Relaxed structures: amorphous W69N31

A learned potential made each cell by melting and quenching, and DFT then relaxed it at 0 K.

A cell of the glass, with its volume free (N30W67), relaxed in r2SCAN:
97
Lattice="10.9405 0 0 0 10.9405 0 0 0 10.9405" pbc="T T T"
N 8.442 8.244 -0.001
W 3.753 1.335 0.18
W 2.641 5.584 0.217
W 9.874 6.88 0.213
W 0.206 4.391 0.257
W 4.826 7.393 0.253
W 8.06 0.596 1.035
W 8.753 3.355 1.081
W 6.701 5.328 1.401
W 5.599 10.352 1.37
W 10.816 10.392 1.388
W 2.714 10.085 1.467
W 2.302 3.174 1.575
N 1.256 8.639 1.661
N 2.586 1.161 1.834
W 6.196 2.572 1.841
N 10.827 6.102 1.784
N 9.721 1.311 1.887
W 8.277 8.978 2.003
W 2.91 7.421 2.405
W 4.22 4.724 2.642
W 9.215 5.621 2.675
N 7.426 6.802 2.7
W 10.804 2.764 2.777
W 1.296 5.25 2.84
W 5.536 7.77 2.84
W 4.2 1.497 3.054
N 6.278 4.263 3.132
N 9.95 9.254 3.068
N 6.533 9.523 3.111
W 1.511 0.75 3.436
W 6.701 0.553 3.724
W 0.956 9.007 3.709
W 9.728 0.26 3.774
N 4.237 6.504 3.781
W 8.125 3.391 4.005
N 1.641 6.989 4.022
W 3.852 9.973 4.079
N 8.254 1.486 4.555
N 8.899 5.214 4.633
N 0.812 2.46 4.658
W 2.726 3.034 4.743
W 7.488 6.771 4.732
W 9.298 8.592 4.946
W 5.517 3.629 4.969
W 10.758 4.307 5.002
N 2.024 10.189 4.952
W 2.914 5.501 5.08
W 6.35 9.331 5.361
W 4.984 7.069 5.659
W 4.841 1.199 5.772
N 10.456 0.763 5.876
W 0.874 7.259 5.873
N 7.246 3.657 5.985
W 8.382 0.271 6.181
N 2.952 1.937 6.519
W 9.403 6.236 6.519
W 10.917 9.908 6.509
N 2.776 7.95 6.624
W 0.889 2.191 6.705
W 3.943 9.659 6.735
W 9.073 3.535 6.941
W 6.722 5.297 7.227
W 3.811 3.719 7.337
W 6.442 2.464 7.536
W 0.794 4.663 7.465
W 8.155 8.661 7.549
N 8.537 1.797 7.64
N 4.981 6.26 7.571
W 2.904 6.287 7.813
N 9.515 10.158 7.848
W 6.152 10.653 7.872
N 8.112 6.63 8.022
W 1.742 8.889 8.158
W 5.494 8.119 8.291
N 2.8 10.583 8.301
W 3.938 1.264 8.426
N 0.798 1.569 8.645
W 0.168 6.972 8.644
W 8.522 0.462 9.15
W 9.304 5.129 9.084
N 3.285 4.671 9.227
W 10.169 2.662 9.319
W 1.995 3.041 9.586
W 9.964 9.164 9.677
W 1.44 0.076 9.864
W 7.13 3.907 9.932
W 7.293 6.767 9.858
W 4.166 9.797 9.856
W 6.134 1.314 10.156
W 6.994 9.44 10.295
N 10.389 0.122 10.369
N 8.328 2.102 10.388
N 5.835 5.571 10.499
N 0.822 6.31 10.471
W 4.597 3.88 10.588
W 1.816 8.127 10.725

A cell of the glass, with its volume free (N32W71), relaxed in r2SCAN:
103
Lattice="11.1832 0 0 0 11.1832 0 0 0 11.1832" pbc="T T T"
N 0.478 0.546 0.538
N 3.124 9.05 0.533
N 8.786 9.782 0.512
W 6.851 9.552 0.814
W 10.69 3.4 0.933
W 9.785 1.032 1.035
N 0.512 7.868 1.036
W 1.271 9.813 0.986
W 2.504 7.131 1.073
W 6.637 6.884 1.225
N 4.611 7.025 1.157
W 2.07 3.898 1.426
W 4.409 4.971 1.385
N 8.639 2.859 1.539
W 6.306 3.16 1.647
W 0.059 5.884 1.567
W 8.605 4.903 1.845
W 3.709 10.525 1.806
W 3.871 2.056 2.025
N 7.738 8.296 2.305
W 6.712 0.5 2.377
W 1.311 1.116 2.363
W 9.18 9.709 2.626
N 8.705 0.563 2.677
N 0.148 10.145 2.771
N 9.866 6.272 2.938
W 0.097 8.093 3.139
W 4.551 7.196 3.187
N 4.523 9.384 3.228
N 3.112 0.6 3.311
W 9.172 2.515 3.448
W 2.14 6.008 3.489
W 6.286 5.2 3.653
W 6.458 9.269 3.717
N 11.027 1.556 3.812
W 8.227 6.974 3.788
W 0.719 3.427 3.858
W 4.022 4.015 3.902
N 6.299 0.152 4.375
W 6.385 2.339 4.455
N 3.016 7.477 4.571
W 8.409 0.008 4.708
N 10.104 4 4.671
W 0.007 10.76 4.727
W 10.778 5.991 4.83
W 2.714 1.799 4.949
N 7.564 8.187 5.245
W 4.008 9.07 5.19
N 4.59 2.496 5.276
W 8.224 4.514 5.339
W 9.701 8.612 5.448
N 1.648 0.3 5.626
W 4.19 6.091 5.709
W 1.371 7.769 5.792
W 2.024 4.408 5.972
N 9.826 0.567 6.106
W 6.7 6.564 6.172
N 0.32 9.415 6.244
W 6.23 10.99 6.408
W 8.292 2.058 6.471
W 5.568 3.735 6.643
N 4.222 10.728 6.554
N 2.347 2.627 6.758
W 10.467 3.914 6.755
W 2.315 10.206 6.952
N 2.619 6.304 7.074
W 7.655 8.876 7.201
W 4.743 8.694 7.611
W 0.641 5.91 7.7
W 9.303 6.544 7.795
W 8.946 10.919 7.789
W 10.777 8.757 8.036
N 5.009 2.537 8.241
W 7.983 4.321 8.18
W 4.343 0.635 8.343
W 4.333 5.881 8.366
W 1.644 3.061 8.486
N 6.123 4.976 8.541
W 6.889 1.735 8.658
W 10.002 2.064 8.701
W 2.28 7.733 8.666
N 1.513 9.699 8.73
N 0.813 1.364 9.001
N 3.212 4.279 8.959
W 6.762 7.026 9.057
W 6.243 10.082 9.284
W 10.741 4.436 9.622
W 8.737 8.691 9.932
W 3.128 10.093 9.901
W 0.156 10.931 9.861
N 10.693 9.026 10.03
W 4.228 3.169 10.245
W 2.173 5.404 10.315
W 11.177 7.137 10.3
W 8.319 0.167 10.384
W 4.558 7.744 10.428
W 8.391 2.951 10.584
W 6.409 4.863 10.607
W 8.852 5.911 10.647
N 6.224 2.656 10.703
N 1.151 3.477 10.745
W 2.309 1.434 10.812
W 5.342 0.74 11.181

A cell of the glass, with its volume free (N30W67), relaxed in r2SCAN:
97
Lattice="10.9188 0 0 0 10.9188 0 0 0 10.9188" pbc="T T T"
N 3.89 10.371 0.102
N 2.602 3.362 0.25
N 7.706 10.71 0.292
W 7.149 2.047 0.37
N 6.214 3.909 0.35
W 3.603 8.188 0.505
N 10.329 8.837 0.469
W 5.824 10.61 0.832
N 5.593 8.63 0.905
W 6.96 7.214 0.995
W 0.953 7.594 1.109
N 5.214 1.642 1.224
W 4.311 3.593 1.297
N 1.021 5.6 1.397
W 0.183 10.637 1.467
N 1.531 1.364 1.582
W 9.422 2.93 1.644
W 3.053 10.862 1.826
W 1.39 3.696 2.061
W 8.424 0.027 2.216
W 9.677 5.653 2.171
W 6.884 4.495 2.289
W 9.293 8.397 2.27
W 4.469 6.19 2.365
N 10.146 1.287 2.557
N 0.361 8.925 2.658
N 3.18 4.708 2.816
N 7.348 8.995 2.869
W 5.278 8.824 3.005
W 5.582 1.075 3.158
N 5.362 3.231 3.202
W 2.356 8.944 3.19
N 3.397 1.149 3.395
W 1.654 6.071 3.398
W 7.119 6.857 3.548
W 1.109 1.239 3.61
N 7.426 0.643 3.897
W 3.375 3.075 3.958
W 0.012 4.158 4.424
W 10.449 9.706 4.448
W 9.409 1.371 4.532
W 8.377 4.256 4.488
W 9.688 6.973 4.583
N 3.852 8.866 4.575
N 1.572 10.357 4.718
W 5.759 4.524 4.845
W 7.798 9.628 4.768
W 4.54 7.014 5.025
W 3.696 10.789 5.009
N 2.666 6.276 5.144
N 0.216 2.271 5.168
N 5.278 1.138 5.338
W 7.177 1.93 5.61
W 0.862 6.328 5.935
N 0.073 8.22 5.909
W 7.6 6.431 6.073
W 1.902 2.327 6.304
W 3.118 4.61 6.438
W 9.83 2.962 6.747
N 10.79 4.758 6.717
W 0.967 10.047 6.718
W 4.809 2.612 6.841
W 6.339 8.489 6.877
W 5.752 0.015 6.991
N 4.467 7.506 6.952
W 9.187 0.168 7.088
W 9.281 8.389 7.145
W 7.428 4.106 7.324
W 5.237 5.632 7.52
N 2.092 5.932 7.633
W 3.09 0.309 7.683
N 2.27 9.092 8.02
W 9.546 5.698 8.149
W 0.456 1.214 8.367
W 7.359 1.65 8.38
W 1.034 4.25 8.398
W 4.107 8.467 8.61
N 10.444 7.57 8.667
W 7.131 6.794 8.971
N 6.067 8.589 8.991
W 1.496 7.115 9.07
W 7.619 9.839 9.107
W 3.115 2.878 9.178
W 5.677 3.549 9.295
W 9.377 3.078 9.407
W 10.502 9.565 9.414
W 4.864 0.708 9.498
N 2.216 1.096 9.6
N 3.656 6.888 9.85
W 2.144 10.031 9.923
W 9.314 0.696 10.4
W 9.301 7.303 10.483
W 7.994 4.872 10.66
W 10.709 4.993 10.717
W 5.137 5.747 10.716
W 0.771 2.328 10.785
W 2.489 5.412 10.796

A cell of the glass, with its volume free (N32W71), relaxed in r2SCAN:
103
Lattice="11.1437 0 0 0 11.1437 0 0 0 11.1437" pbc="T T T"
N 9.211 3.373 0.055
W 2.139 5.351 0.144
W 5.388 8.236 0.112
W 8.363 8.103 0.176
W 6.889 10.536 0.32
W 8.843 5.341 0.528
W 10.895 9.458 0.466
W 2.027 2.719 0.601
N 8.915 10.064 0.589
W 7.299 3.231 0.836
N 7.93 1.284 0.906
N 3.376 4.197 1.272
W 4.37 6.182 1.37
N 5.392 2.527 1.46
W 0.489 0.665 1.626
W 1.595 7.352 1.898
W 2.581 9.962 1.88
N 2.42 1.098 2.091
W 0.088 4.687 2.064
N 7.561 4.907 2.123
N 5.168 7.851 2.112
W 7.055 6.988 2.162
W 9.979 7.283 2.263
W 6.562 1.104 2.51
W 9.284 1.716 2.508
W 5.658 4.265 2.738
W 5.709 9.665 2.717
W 8.497 9.718 2.74
W 4.019 1.892 2.919
N 9.816 3.566 2.936
N 10.174 10.994 2.903
W 2.566 4.73 3.132
W 0.244 9.363 3.291
N 3.709 9.847 3.648
W 8.782 5.22 3.698
W 1.356 2.25 3.781
N 4.224 3.631 3.924
W 2.966 7.978 4.083
W 0.521 6.48 4.211
N 6.826 4.577 4.517
N 9.04 1.586 4.555
W 7.33 2.583 4.588
W 4.994 0.295 4.741
W 9.149 7.971 4.668
W 2.285 10.997 4.718
N 2.508 5.841 4.77
W 10.655 0.383 4.882
N 4.784 7.416 4.922
W 10.343 3.409 4.999
W 6.494 8.511 4.952
W 7.785 10.981 5.075
W 3.505 2.565 5.506
N 8.703 6.127 5.535
W 5.4 5.593 5.597
W 0.646 8.723 5.812
W 1.389 4.405 5.919
N 4.685 3.88 6.432
W 8.029 4.37 6.474
N 9.516 11.059 6.51
W 10.425 6.362 6.626
W 2.375 6.737 6.629
N 1.928 10.146 6.569
W 1.043 1.992 6.812
W 6.144 1.96 6.755
W 7.506 6.945 6.89
W 9.152 1.831 7.101
W 9.101 9.097 7.091
W 6.127 10.176 7.069
W 3.495 0.262 7.161
W 4.871 7.527 7.19
N 2.984 2.181 7.528
W 0.241 10.781 7.559
N 4.328 9.541 7.77
W 10.694 3.938 7.915
W 2.417 8.842 8.111
W 5.473 4.342 8.158
N 7.904 10.202 8.193
N 7.335 5.263 8.465
N 6.374 2.625 8.83
W 1.085 6.025 8.777
W 2.553 3.677 8.932
W 7.086 0.636 9.022
W 9.182 6.253 9.031
W 10.931 8.545 8.993
N 8.962 1.552 9.054
W 4.516 1.773 9.194
N 5.582 7.362 9.229
W 7.12 8.665 9.181
W 8.299 3.598 9.351
W 3.802 6.312 9.367
W 4.512 10.153 9.737
N 10.738 10.536 9.694
W 1.566 0.086 10.016
N 2.672 1.83 10.08
W 6.506 5.9 10.402
N 5.564 0.596 10.48
W 11.037 3.853 10.502
W 2.342 8.266 10.665
W 9.555 0.724 10.852
N 0.313 1.675 10.925
W 4.85 3.884 11.055
W 10.992 6.756 11.052
N 3.006 10.301 11.089

A cell of the glass, with its volume free (N30W67), relaxed in r2SCAN:
97
Lattice="10.9332 0 0 0 10.9332 0 0 0 10.9332" pbc="T T T"
W 7.068 2.481 0.049
W 1.387 2.717 0.077
W 9.627 2.787 0.076
W 8.71 10.404 0.118
W 1.012 9.51 0.348
N 5.717 9.073 0.363
W 4.216 7.25 0.498
W 8.224 5.42 0.575
N 4.92 3.81 0.803
W 9.853 7.778 0.836
W 0.134 5.064 1.201
W 3.148 4.741 1.344
W 2.38 0.67 1.495
W 10.79 0.766 1.487
N 4.396 0.861 1.486
N 10.066 9.748 1.523
W 6.222 10.832 1.54
W 6.806 7.868 1.622
N 1.501 3.611 1.923
W 5.974 5.275 1.854
W 1.66 7.154 2.243
N 3.6 8.132 2.249
W 5.538 2.515 2.3
N 9.359 4.805 2.311
W 8.31 1.461 2.401
W 10.694 3.161 3.006
W 8.289 9.445 3.019
W 7.787 3.919 3.158
N 2.575 5.571 3.243
W 9.43 6.644 3.158
W 0.073 9.206 3.213
N 10.067 1.243 3.41
W 4.382 6.587 3.39
W 2.677 9.502 3.526
W 5.492 9.096 3.585
W 4.031 0.932 3.681
W 2.545 3.254 3.694
W 1.025 0.668 4.035
N 0.19 7.446 4.109
W 6.668 0.66 4.359
W 0.735 5.508 4.418
W 6.818 6.41 4.442
N 8.382 7.783 4.405
W 5.205 3.752 4.572
N 10.309 3.99 4.833
N 3.836 8.252 4.779
N 7.226 4.435 5.044
W 9.415 10.927 5.082
N 4.658 5.602 5.196
N 2.161 10.049 5.471
W 7.317 8.978 5.618
N 8.043 1.295 5.752
N 2.032 6.286 5.807
W 9.993 8.133 5.835
W 4.535 10.053 5.808
N 0.095 1.129 5.862
W 0.761 2.906 5.923
W 4.464 1.884 6.166
N 2.66 2.728 6.428
W 7.339 2.956 6.423
W 2.581 8.136 6.352
W 3.073 4.729 6.452
N 6.753 7.175 6.522
W 9.643 4.812 6.558
W 0.39 10.309 6.93
W 6.661 0.328 7.081
W 5.396 5.805 7.067
N 0.71 8.258 7.18
N 9.084 3.049 7.539
W 0.742 6.207 7.466
W 8.464 6.975 7.634
N 3.82 9.055 7.645
W 5.869 8.624 7.888
N 9.964 0.38 8.062
W 8.643 9.793 8.092
N 1.935 0.311 8.25
N 6.022 4.503 8.309
W 4.003 0.023 8.447
W 2.456 2.28 8.365
W 5.643 2.48 8.491
W 3.67 6.912 8.501
W 10.836 3.365 8.601
W 8.573 1.531 8.892
W 7.934 4.227 8.883
W 10.614 8.426 9.027
W 0.412 0.511 9.535
W 2.445 4.771 9.465
N 8.183 6.161 9.549
W 10.233 5.67 9.65
N 5.425 7.088 9.701
W 6.387 10.873 9.755
W 7.517 8.105 9.994
W 5.208 4.979 10.109
N 2.833 8.585 10.417
W 1.55 7.009 10.579
W 4.123 2.139 10.667
W 3.906 10.11 10.91

A cell of the glass, with its volume free (N32W71), relaxed in r2SCAN:
103
Lattice="11.2013 0 0 0 11.2013 0 0 0 11.2013" pbc="T T T"
N 7.892 0.352 0.092
W 2.711 3.547 0.053
W 5.489 3.907 0.085
W 4.359 1.06 0.172
W 3.069 9.096 0.255
W 1.271 0.729 0.363
N 9.917 4.073 0.404
N 6.933 8.317 0.407
W 0.501 5.027 0.828
N 5.525 5.973 0.975
W 3.526 6.042 1.113
W 6.829 1.795 1.181
N 10.048 8.462 1.331
W 0.566 9.456 1.383
W 10.637 2.483 1.638
W 9.003 5.321 1.772
W 5.444 8.203 1.831
W 8.267 7.812 1.858
N 6.087 3.562 2.127
N 3.868 9.547 2.144
W 4.116 2.718 2.258
W 10.965 6.992 2.479
W 5.409 11.043 2.511
W 2.542 11.092 2.501
N 0.591 3.697 2.687
W 6.557 5.725 2.673
W 2.51 7.955 2.727
N 7.128 0.978 2.951
W 2.018 5.094 3.056
W 11.087 0.076 3.227
N 10.001 1.741 3.354
N 9.786 5.653 3.64
W 1.737 2.466 3.949
W 6.418 2.728 4.014
N 1.276 6.827 4.046
W 7.004 8.472 4.029
W 10.334 3.761 4.177
N 8.341 3.29 4.258
W 4.711 6.794 4.309
W 0.252 8.879 4.334
W 4.12 9.539 4.359
W 4.118 1.07 4.484
N 6.059 4.973 4.545
W 4.038 4.219 4.647
W 6.767 0.043 4.663
W 9.243 7.167 4.766
W 9.09 1.5 5.21
W 1.401 0.131 5.287
W 9.376 10.038 5.427
N 4.956 2.639 5.516
W 1.466 5.265 5.639
W 2.492 7.809 5.628
N 7.354 9.659 5.808
W 7.82 4.042 6.013
W 6.647 6.384 6.231
W 0.35 2.358 6.341
N 8.779 5.853 6.303
N 10.294 8.134 6.28
W 5.587 8.89 6.388
W 3.041 2.351 6.513
N 3.096 4.416 6.482
W 10.418 4.675 6.883
W 4.089 6.101 6.932
W 3.321 10.359 6.867
W 6.166 1.987 6.958
W 0.671 9.415 6.958
W 10.279 0.297 7.539
N 7.554 7.719 7.525
W 7.475 10.911 7.453
N 4.018 0.998 7.768
W 0.303 6.933 7.901
W 8.749 2.711 8.041
W 1.814 4.138 8.233
W 9.27 8.645 8.168
N 4.573 9.092 8.166
W 8.434 6.014 8.385
W 1.836 0.89 8.477
W 6.218 4.419 8.543
N 2.058 10.012 8.453
W 2.862 8.076 8.555
N 8.579 0.715 8.778
W 5.989 7.558 8.778
W 5.252 10.907 8.755
N 2.028 6.18 8.87
W 4.247 2.612 9.111
W 11.09 2.407 9.184
N 6.949 9.579 9.185
W 10.546 4.993 9.641
W 4.02 5.635 9.574
W 6.89 1.686 9.761
W 0.576 9.694 9.81
N 9.719 9.305 9.997
N 1.005 3.864 10.116
W 9.723 0.175 10.315
N 2.696 1.634 10.284
N 3.677 7.492 10.425
W 8.217 3.902 10.496
W 1.493 7.017 10.681
W 10.073 7.446 10.717
N 4.52 10.346 10.675
W 7.038 6.285 10.884
N 10.693 1.667 11.04
W 6.501 10.195 11.057
